Relaxed structures: Fd-3m MgCu2(110) on Pm-3m BaSnO3(110)

2 cells of MgCu2(110) on 3 of BaSnO3(110), with [001] along [1-11]; the film is strained by +2.9% and +2.9% in the plane and −1.8% along its normal. The learned potential PET-MAD placed the film on the substrate, for up to three pairs of terminations. DFT then relaxed up to 6 Å on each side of the interface, with the rest of the substrate held and the rest of the film rigid, and the same atoms of each slab alone.

The interface (21 Ba, 40 Cu, 20 Mg, 63 O and 21 Sn atoms), relaxed in r2SCAN+rVV10:
165
Lattice="4.1233 5.8312 0 -8.2465 5.8312 0 0 0 46.08" pbc="T T F"
O -6.184 4.471 6.89
O -2.061 4.47 6.89
O 2.063 4.471 6.89
Ba -4.122 5.684 7.898
Ba 0.001 5.684 7.898
Ba -4.122 11.515 7.898
O 0.001 2.621 8.042
O -4.122 8.452 8.042
O 0.001 8.452 8.042
Sn -2.06 2.974 8.139
Sn 2.063 2.974 8.139
Sn -2.06 8.805 8.139
O -6.185 7.136 9.337
O -2.061 7.136 9.337
O 2.062 7.136 9.337
O -2.065 4.23 9.71
O 2.058 4.23 9.71
O -2.065 10.061 9.71
O -0.001 0.017 10.969
Ba -0.002 2.889 11.02
Sn -6.185 5.826 10.973
O -4.124 5.848 10.969
Sn -2.062 5.826 10.973
O -0.001 5.848 10.969
Sn 2.061 5.826 10.973
Ba -4.126 8.72 11.02
Ba -0.003 8.72 11.02
O -2.062 1.458 12.442
O -6.185 4.373 12.442
O -2.062 4.373 12.442
O 2.062 4.373 12.442
O -6.185 7.289 12.442
O -2.062 7.289 12.442
Ba 0 0 13.9
O -4.123 2.916 13.9
Sn -2.062 2.916 13.9
O 0 2.916 13.9
Sn 2.062 2.916 13.9
Ba -4.123 5.831 13.9
Ba 0 5.831 13.9
O -4.123 8.747 13.9
Sn -2.062 8.747 13.9
O -2.062 1.458 15.357
O -6.185 4.373 15.357
O -2.062 4.373 15.357
O 2.062 4.373 15.357
O -6.185 7.289 15.357
O -2.062 7.289 15.357
O 0 0 16.815
Ba -4.123 2.916 16.815
Ba 0 2.916 16.815
Sn -6.185 5.831 16.815
O -4.123 5.831 16.815
Sn -2.062 5.831 16.815
O 0 5.831 16.815
Sn 2.062 5.831 16.815
Ba -4.123 8.747 16.815
O -2.062 1.458 18.273
O -6.185 4.373 18.273
O -2.062 4.373 18.273
O 2.062 4.373 18.273
O -6.185 7.289 18.273
O -2.062 7.289 18.273
Ba 0 0 19.731
O -4.123 2.916 19.731
Sn -2.062 2.916 19.731
O 0 2.916 19.731
Sn 2.062 2.916 19.731
Ba -4.123 5.831 19.731
Ba 0 5.831 19.731
O -4.123 8.747 19.731
Sn -2.062 8.747 19.731
O -2.062 1.458 21.189
O -6.185 4.373 21.189
O -2.062 4.373 21.189
O 2.062 4.373 21.189
O -6.185 7.289 21.189
O -2.062 7.289 21.189
O -0.013 0.028 22.622
Ba -0.009 2.916 22.631
O -0.024 5.741 22.639
Sn -6.159 5.848 22.633
Sn 2.027 5.838 22.643
O -4.121 5.917 22.623
Ba -4.123 8.743 22.602
Ba -0.011 8.743 22.58
Sn -2.088 5.817 22.654
O -2.274 4.318 24.121
O -6.015 4.405 24.114
O 2.027 4.407 24.122
O -1.903 7.212 24.147
O -6.19 7.288 24.172
O 1.83 7.273 24.227
Ba -8.184 5.831 25.323
O -4.033 8.708 25.289
O -0.078 2.864 25.452
Ba -0.051 5.696 25.498
Sn 2.09 2.969 25.621
Sn -2.067 8.77 25.58
Sn -2.045 2.936 25.674
Ba -4.201 5.93 25.685
O -2.245 4.544 26.932
O 0.91 7.881 27.148
O -6.494 5.169 27.282
O 3.139 6.213 27.553
Cu -1.088 7.655 27.648
Cu 2.807 4.324 27.677
Mg -3.275 3.722 28.455
Mg -7.518 6.476 28.482
Mg 1.622 6.7 28.628
Cu -1.028 5.227 28.727
Mg -2.547 9.612 28.658
Cu 0.958 3.64 28.927
Cu -3.033 6.827 28.852
Cu -5.159 8.087 28.852
Cu -5.025 5.908 29.891
Cu -0.958 7.355 29.948
Cu -1.043 3.048 29.987
Cu 3.109 4.403 30.015
Cu -5.119 3.724 31.032
Cu -1.007 0.815 31.099
Mg 1.522 2.187 31.103
Cu -3.065 2.271 31.074
Cu -7.172 5.191 31.063
Mg -2.6 5.174 31.081
Mg 0.512 5.216 31.076
Mg -3.596 8.119 31.135
Cu 3.102 4.475 32.34
Cu -5.159 5.883 32.325
Cu -1.027 7.381 32.317
Cu -1.039 2.981 32.363
Mg 0.499 0.799 33.526
Mg -3.624 3.714 33.526
Cu 1.025 3.728 33.527
Cu -1.038 5.185 33.527
Cu -3.098 6.643 33.527
Mg 1.548 6.654 33.526
Cu -5.161 8.1 33.527
Mg -2.575 9.57 33.526
Cu 3.097 4.473 34.695
Cu -1.026 7.389 34.695
Cu -1.031 3.011 34.751
Cu -5.154 5.927 34.751
Cu -1.038 0.831 35.908
Cu -3.084 2.277 35.91
Mg 1.545 2.275 35.879
Cu -5.162 3.747 35.908
Cu -7.207 5.193 35.91
Mg -2.578 5.191 35.879
Mg 0.485 5.151 35.857
Mg -3.638 8.067 35.857
Cu 3.097 4.481 37.058
Cu -1.026 7.397 37.058
Cu -1.077 2.946 37.234
Cu -5.2 5.862 37.234
Cu 1.03 3.726 38.175
Cu -1.042 5.193 38.175
Cu -3.093 6.642 38.175
Cu -5.165 8.109 38.175
Mg 0.522 0.837 38.264
Mg -3.602 3.753 38.264
Mg 1.474 6.558 38.294
Mg -2.649 9.473 38.294
Cu 3.12 4.508 39.343
Cu -1.004 7.424 39.343

The strained slab of Fd-3m MgCu2(110) alone (40 Cu and 20 Mg atoms), relaxed in r2SCAN+rVV10:
60
Lattice="4.1233 5.8312 0 -8.2465 5.8312 0 0 0 25.6" pbc="T T F"
Cu 3.055 4.491 6.94
Cu -1.069 7.407 6.939
Mg 0.481 0.849 7.992
Mg -3.643 3.765 7.992
Mg 1.425 6.558 7.982
Mg -2.699 9.473 7.982
Cu 0.963 3.727 8.125
Cu -1.089 5.178 8.124
Cu -3.16 6.643 8.125
Cu -5.212 8.094 8.125
Cu -1.132 2.941 9.074
Cu -5.256 5.856 9.075
Cu 3.046 4.477 9.216
Cu -1.077 7.391 9.216
Cu -1.086 0.827 10.388
Cu -3.14 2.28 10.388
Mg 1.484 2.267 10.416
Cu -5.209 3.742 10.388
Cu -7.264 5.195 10.387
Mg -2.639 5.182 10.416
Mg 0.433 5.153 10.435
Mg -3.691 8.068 10.435
Cu -1.089 3 11.573
Cu 3.036 4.46 11.589
Cu -5.213 5.915 11.573
Cu -1.087 7.376 11.589
Mg 0.447 0.799 12.809
Mg -3.677 3.715 12.809
Cu 0.973 3.728 12.809
Cu -1.09 5.185 12.809
Cu -3.15 6.644 12.809
Mg 1.495 6.655 12.809
Cu -5.214 8.101 12.809
Mg -2.628 9.571 12.809
Cu -1.083 3.012 14.033
Cu 3.044 4.474 13.978
Cu -5.207 5.927 14.033
Cu -1.079 7.39 13.978
Mg 0.433 5.152 15.139
Mg -3.69 8.067 15.139
Cu -1.091 0.832 15.191
Cu -3.136 2.278 15.193
Mg 1.493 2.276 15.161
Cu -5.214 3.747 15.191
Cu -7.259 5.193 15.193
Mg -2.63 5.191 15.161
Cu 3.045 4.482 16.34
Cu -1.078 7.397 16.34
Cu -1.13 2.947 16.517
Cu -5.253 5.862 16.517
Mg 0.469 0.838 17.547
Cu 0.978 3.727 17.458
Mg -3.654 3.753 17.547
Cu -1.094 5.194 17.457
Cu -3.145 6.642 17.458
Cu -5.217 8.109 17.457
Mg 1.422 6.558 17.577
Mg -2.701 9.474 17.577
Cu 3.067 4.509 18.625
Cu -1.056 7.424 18.625

The interface (21 Ba, 40 Cu, 20 Mg, 63 O and 21 Sn atoms), relaxed in r2SCAN+rVV10:
165
Lattice="4.1233 5.8312 0 -8.2465 5.8312 0 0 0 46.08" pbc="T T F"
O -6.184 4.471 7.056
O -2.061 4.47 7.056
O 2.063 4.471 7.056
Ba -4.122 5.684 8.065
Ba 0.001 5.684 8.065
Ba -4.122 11.515 8.065
O 0.001 2.621 8.208
O -4.122 8.452 8.208
O 0.001 8.452 8.208
Sn -2.06 2.974 8.305
Sn 2.063 2.974 8.305
Sn -2.06 8.805 8.305
O -6.185 7.136 9.504
O -2.061 7.136 9.504
O 2.062 7.136 9.504
O -2.065 4.23 9.876
O 2.058 4.23 9.876
O -2.065 10.061 9.876
O -0.001 0.017 11.135
Sn -6.185 5.826 11.139
O -4.124 5.848 11.135
Sn -2.062 5.826 11.139
O -0.001 5.848 11.135
Sn 2.061 5.826 11.139
Ba -0.002 2.889 11.186
Ba -4.126 8.72 11.186
Ba -0.003 8.72 11.186
O -2.062 1.458 12.608
O -6.185 4.373 12.608
O -2.062 4.373 12.608
O 2.062 4.373 12.608
O -6.185 7.289 12.608
O -2.062 7.289 12.608
Ba 0 0 14.066
O -4.123 2.916 14.066
Sn -2.062 2.916 14.066
O 0 2.916 14.066
Sn 2.062 2.916 14.066
Ba -4.123 5.831 14.066
Ba 0 5.831 14.066
O -4.123 8.747 14.066
Sn -2.062 8.747 14.066
O -2.062 1.458 15.524
O -6.185 4.373 15.524
O -2.062 4.373 15.524
O 2.062 4.373 15.524
O -6.185 7.289 15.524
O -2.062 7.289 15.524
O 0 0 16.982
Ba -4.123 2.916 16.982
Ba 0 2.916 16.982
Sn -6.185 5.831 16.982
O -4.123 5.831 16.982
Sn -2.062 5.831 16.982
O 0 5.831 16.982
Sn 2.062 5.831 16.982
Ba -4.123 8.747 16.982
O -2.062 1.458 18.44
O -6.185 4.373 18.44
O -2.062 4.373 18.44
O 2.062 4.373 18.44
O -6.185 7.289 18.44
O -2.062 7.289 18.44
Ba 0 0 19.897
O -4.123 2.916 19.897
Sn -2.062 2.916 19.897
O 0 2.916 19.897
Sn 2.062 2.916 19.897
Ba -4.123 5.831 19.897
Ba 0 5.831 19.897
O -4.123 8.747 19.897
Sn -2.062 8.747 19.897
O -2.062 1.458 21.355
O -6.185 4.373 21.355
O -2.062 4.373 21.355
O 2.062 4.373 21.355
O -6.185 7.289 21.355
O -2.062 7.289 21.355
Ba -0.04 8.745 22.739
Ba 0.018 2.906 22.751
Sn -6.183 5.819 22.805
O -4.111 5.805 22.772
Sn -2.047 5.832 22.811
O 0.017 5.89 22.831
Sn 2.088 5.855 22.833
Ba -4.116 8.749 22.776
O -4.116 11.579 22.796
O -6.078 4.386 24.318
O -1.934 4.37 24.344
O 1.924 4.403 24.296
O -2.158 7.242 24.286
O -6.291 7.298 24.253
O -1.764 1.462 24.38
O -0.007 8.27 25.312
Ba -4.137 5.979 25.537
O -4.141 8.817 25.459
Ba 0.073 5.749 25.66
Ba -8.103 5.759 25.713
Sn -2.318 2.966 25.764
Sn -2.031 8.699 25.818
Sn -6.118 8.774 25.777
O -0.856 2.905 27.099
O -3.167 4.281 27.169
O 2.214 5.911 27.35
O -5.929 5.83 27.383
Mg -4.853 4.42 28.305
Mg -1.016 1.464 28.47
Mg -1.712 4.327 28.469
Cu 2.789 4.342 28.53
Cu -1.34 7.315 28.546
Cu -3.33 8.725 28.517
Mg -5.87 7.303 28.598
Cu 0.725 5.859 28.727
Cu -3.365 10.896 29.628
Cu 0.788 3.631 29.73
Cu -3.344 6.598 29.693
Cu 0.665 8.051 29.728
Cu 0.719 1.417 30.787
Cu -1.319 2.884 30.832
Cu -3.349 4.399 30.846
Mg -1.789 8.804 30.848
Cu -5.412 5.831 30.876
Mg -0.793 5.832 30.868
Mg 2.316 5.808 30.948
Mg -4.866 8.788 30.851
Cu 0.744 3.588 32.103
Cu -3.343 6.559 32.076
Cu 0.767 8.041 32.099
Cu -3.341 10.931 32.06
Mg -0.763 1.466 33.285
Mg -4.887 4.381 33.285
Mg -1.812 4.357 33.285
Cu 2.838 4.37 33.285
Cu 0.774 5.827 33.285
Mg -5.935 7.272 33.285
Cu -1.286 7.286 33.285
Cu -3.349 8.743 33.285
Cu 0.772 3.64 34.473
Cu -3.351 6.556 34.473
Cu 0.776 8.018 34.474
Cu -3.348 10.934 34.474
Cu 0.773 1.456 35.667
Cu -1.287 2.913 35.668
Cu -3.35 4.372 35.667
Cu -5.41 5.829 35.668
Mg -0.763 5.84 35.657
Mg 2.309 5.813 35.656
Mg -1.814 8.728 35.656
Mg -4.886 8.756 35.657
Cu 0.769 3.638 36.854
Cu -3.354 6.553 36.854
Cu 0.78 8.026 36.856
Cu -3.344 10.941 36.856
Cu 2.836 4.37 38.035
Cu 0.774 5.83 38.035
Cu -1.287 7.285 38.035
Cu -3.349 8.746 38.035
Mg -0.8 1.421 38.123
Mg -4.923 4.337 38.123
Mg -1.782 4.405 38.121
Mg -5.905 7.321 38.121
Cu 0.725 3.58 39.148
Cu -3.398 6.495 39.148
Cu 0.813 8.082 39.151
Cu -3.31 10.998 39.151

The strained slab of Fd-3m MgCu2(110) alone (40 Cu and 20 Mg atoms), relaxed in r2SCAN+rVV10:
60
Lattice="4.1233 5.8312 0 -8.2465 5.8312 0 0 0 24" pbc="T T F"
Mg -0.786 1.379 6.645
Mg -4.909 4.296 6.644
Mg -1.686 4.479 6.644
Mg -5.809 7.395 6.644
Cu 2.888 4.387 6.782
Cu 0.826 5.845 6.781
Cu -1.235 7.303 6.781
Cu -3.297 8.761 6.781
Cu 0.775 3.587 7.659
Cu -3.348 6.503 7.659
Cu 0.876 8.104 7.66
Cu -3.246 11.02 7.659
Cu 0.826 1.472 8.971
Cu -1.235 2.93 8.971
Cu -3.297 4.387 8.971
Cu -5.358 5.845 8.971
Mg 2.351 5.814 9.031
Mg -0.698 5.875 9.031
Mg -1.771 8.73 9.031
Mg -4.821 8.79 9.031
Cu 0.826 3.657 10.147
Cu -3.297 6.572 10.147
Cu 0.828 8.033 10.147
Cu -3.295 10.948 10.147
Mg -0.711 1.483 11.391
Mg -4.834 4.398 11.391
Mg -1.76 4.374 11.391
Cu 2.89 4.387 11.391
Cu 0.826 5.844 11.391
Mg -5.883 7.289 11.391
Cu -1.233 7.303 11.391
Cu -3.297 8.76 11.391
Cu 0.824 3.657 12.578
Cu -3.299 6.573 12.578
Cu 0.828 8.035 12.58
Cu -3.295 10.951 12.58
Cu 0.826 1.474 13.773
Cu -1.234 2.93 13.774
Cu -3.298 4.389 13.773
Cu -5.358 5.846 13.774
Mg 2.362 5.83 13.762
Mg -0.71 5.857 13.763
Mg -1.761 8.745 13.762
Mg -4.834 8.773 13.763
Cu 0.821 3.655 14.96
Cu -3.302 6.571 14.96
Cu 0.832 8.043 14.962
Cu -3.291 10.958 14.962
Cu 2.888 4.387 16.141
Cu 0.826 5.847 16.14
Cu -1.235 7.302 16.141
Cu -3.297 8.763 16.14
Mg -0.748 1.438 16.229
Mg -4.871 4.354 16.229
Mg -1.73 4.422 16.227
Mg -5.853 7.337 16.227
Cu 0.777 3.597 17.254
Cu -3.346 6.512 17.254
Cu 0.866 8.099 17.257
Cu -3.258 11.015 17.257

The interface (21 Ba, 40 Cu, 20 Mg, 63 O and 21 Sn atoms), relaxed in r2SCAN+rVV10:
165
Lattice="4.1233 5.8312 0 -8.2465 5.8312 0 0 0 44.8" pbc="T T F"
O -6.184 4.471 6.675
O -2.061 4.47 6.675
O 2.063 4.471 6.675
Ba -4.122 5.684 7.683
Ba 0.001 5.684 7.683
Ba -4.122 11.515 7.683
O 0.001 2.621 7.827
O -4.122 8.452 7.827
O 0.001 8.452 7.827
Sn -2.06 2.974 7.924
Sn 2.063 2.974 7.924
Sn -2.06 8.805 7.924
O -6.185 7.136 9.122
O -2.061 7.136 9.122
O 2.062 7.136 9.122
O -2.065 4.23 9.495
O 2.058 4.23 9.495
O -2.065 10.061 9.495
O -0.001 0.017 10.754
Ba -0.002 2.889 10.805
Sn -6.185 5.826 10.758
O -4.124 5.848 10.754
Sn -2.062 5.826 10.758
O -0.001 5.848 10.754
Sn 2.061 5.826 10.758
Ba -4.126 8.72 10.805
Ba -0.003 8.72 10.805
O -2.062 1.458 12.227
O -6.185 4.373 12.227
O -2.062 4.373 12.227
O 2.062 4.373 12.227
O -6.185 7.289 12.227
O -2.062 7.289 12.227
Ba 0 0 13.685
O -4.123 2.916 13.685
Sn -2.062 2.916 13.685
O 0 2.916 13.685
Sn 2.062 2.916 13.685
Ba -4.123 5.831 13.685
Ba 0 5.831 13.685
O -4.123 8.747 13.685
Sn -2.062 8.747 13.685
O -2.062 1.458 15.142
O -6.185 4.373 15.142
O -2.062 4.373 15.142
O 2.062 4.373 15.142
O -6.185 7.289 15.142
O -2.062 7.289 15.142
O 0 0 16.6
Ba -4.123 2.916 16.6
Ba 0 2.916 16.6
Sn -6.185 5.831 16.6
O -4.123 5.831 16.6
Sn -2.062 5.831 16.6
O 0 5.831 16.6
Sn 2.062 5.831 16.6
Ba -4.123 8.747 16.6
O -2.062 1.458 18.058
O -6.185 4.373 18.058
O -2.062 4.373 18.058
O 2.062 4.373 18.058
O -6.185 7.289 18.058
O -2.062 7.289 18.058
Ba 0 0 19.516
O -4.123 2.916 19.516
Sn -2.062 2.916 19.516
O 0 2.916 19.516
Sn 2.062 2.916 19.516
Ba -4.123 5.831 19.516
Ba 0 5.831 19.516
O -4.123 8.747 19.516
Sn -2.062 8.747 19.516
O -2.062 1.458 20.974
O -6.185 4.373 20.974
O -2.062 4.373 20.974
O 2.062 4.373 20.974
O -6.185 7.289 20.974
O -2.062 7.289 20.974
Ba -0.049 2.915 22.408
Sn -6.213 5.828 22.413
Sn -2.07 5.827 22.433
O -0.027 5.79 22.426
Sn 2.032 5.832 22.416
O 4.099 5.82 22.4
O -4.136 5.88 22.379
Ba -4.127 8.762 22.386
Ba -0.015 8.748 22.482
O -6.172 4.413 23.928
O -2.186 4.39 23.921
O -6.285 7.236 23.917
O 1.957 7.273 23.864
O 2.057 4.47 23.972
O -1.949 7.256 23.991
O -0.057 3.056 25.038
O -4.177 8.713 24.988
Ba -4.143 5.871 25.115
Ba 4.055 5.84 25.223
Sn 2.03 2.901 25.332
Ba -0.052 5.796 25.288
Sn -2.038 2.874 25.444
Sn -2.182 8.771 25.482
O -4.178 3.113 25.582
O -2.042 4.58 26.965
O -4.82 5.413 27.537
Mg -3.866 3.667 27.573
Cu 1.857 7.335 27.602
O 3.117 5.762 27.659
Cu -2.396 6.323 27.705
Cu -2.362 10.336 27.73
Cu 1.614 3.049 27.774
Mg -1.015 4.043 28.642
Mg -5.013 6.813 28.838
Cu -4.59 9.856 28.79
Mg 0.078 1 28.908
Cu 1.491 5.34 28.917
Cu -0.419 6.983 28.887
Cu -2.632 8.326 28.884
Cu -2.553 1.871 29.971
Cu 1.543 3.202 30.053
Cu -2.497 6.25 30.104
Cu -2.635 10.532 30.102
Mg -0.948 8.496 31.09
Cu -0.531 2.508 31.198
Cu -2.535 4.03 31.177
Mg -0.005 5.434 31.179
Cu -6.695 6.882 31.226
Mg -4.132 8.389 31.197
Mg 3.049 5.418 31.283
Cu -4.612 5.481 31.259
Cu 1.52 3.238 32.443
Cu -2.555 6.181 32.448
Cu 1.518 7.652 32.396
Cu -6.673 4.719 32.451
Mg 0.021 1.09 33.618
Mg -4.102 4.005 33.618
Mg -1.028 3.981 33.618
Cu 1.558 5.451 33.619
Mg -5.151 6.896 33.618
Cu -0.501 6.909 33.619
Cu -2.565 8.366 33.619
Cu -4.625 9.825 33.619
Cu 1.558 3.266 34.835
Cu -2.565 6.182 34.835
Cu 1.56 7.64 34.834
Cu -2.563 10.556 34.834
Mg 3.08 5.414 35.908
Mg 0.037 5.485 35.91
Mg -1.044 8.33 35.908
Mg -4.086 8.4 35.91
Cu -0.503 2.537 35.996
Cu -2.566 3.996 35.995
Cu -4.626 5.452 35.996
Cu -6.689 6.911 35.995
Cu -2.505 1.898 37.318
Cu 1.493 3.175 37.322
Cu -6.628 4.814 37.318
Cu -2.63 6.091 37.322
Cu 1.556 5.453 38.147
Cu -0.505 6.909 38.148
Cu -2.568 8.368 38.147
Cu -4.628 9.825 38.148
Mg -0.056 0.989 38.256
Mg -4.18 3.905 38.256
Mg -0.962 4.081 38.257
Mg -5.085 6.996 38.257

The strained slab of Fd-3m MgCu2(110) alone (40 Cu and 20 Mg atoms), relaxed in r2SCAN+rVV10:
60
Lattice="4.1233 5.8312 0 -8.2465 5.8312 0 0 0 24" pbc="T T F"
Cu 1.353 3.199 6.712
Cu -2.77 6.114 6.712
Cu 1.43 7.68 6.711
Cu -2.694 10.594 6.71
Mg -0.185 1.024 7.712
Mg -4.308 3.939 7.712
Mg -1.156 4.024 7.712
Mg -5.279 6.939 7.713
Cu 1.392 5.44 7.832
Cu -0.67 6.897 7.831
Cu -2.731 8.355 7.832
Cu -4.793 9.813 7.832
Cu 1.387 3.245 9.006
Cu -2.737 6.161 9.006
Cu 1.397 7.636 9.005
Cu -2.725 10.552 9.005
Cu -0.67 2.524 10.193
Cu -2.731 3.982 10.194
Cu -4.792 5.44 10.194
Mg 2.93 5.427 10.199
Mg -0.146 5.45 10.199
Cu -6.855 6.897 10.194
Mg -1.194 8.342 10.199
Mg -4.269 8.366 10.199
Cu 1.391 3.251 11.397
Cu -2.732 6.166 11.397
Cu 1.394 7.627 11.396
Cu -2.73 10.542 11.396
Mg -0.145 1.077 12.611
Mg -4.269 3.993 12.611
Mg -1.194 3.968 12.61
Cu 1.392 5.438 12.611
Mg -5.317 6.884 12.61
Cu -0.668 6.897 12.611
Cu -2.731 8.354 12.611
Cu -4.791 9.812 12.611
Cu 1.391 3.254 13.827
Cu -2.732 6.169 13.827
Cu 1.393 7.627 13.826
Cu -2.73 10.543 13.826
Mg 2.913 5.401 14.9
Mg -0.13 5.472 14.902
Mg -1.21 8.317 14.9
Mg -4.253 8.388 14.902
Cu -0.669 2.524 14.989
Cu -2.733 3.983 14.987
Cu -4.793 5.44 14.989
Cu -6.856 6.899 14.987
Cu 1.327 3.163 16.315
Cu -2.796 6.078 16.315
Cu 1.452 7.716 16.31
Cu -2.671 10.632 16.31
Cu 1.389 5.44 17.139
Cu -0.671 6.897 17.14
Cu -2.734 8.356 17.139
Cu -4.794 9.812 17.14
Mg -0.223 0.977 17.248
Mg -4.346 3.892 17.248
Mg -1.128 4.068 17.249
Mg -5.251 6.984 17.249
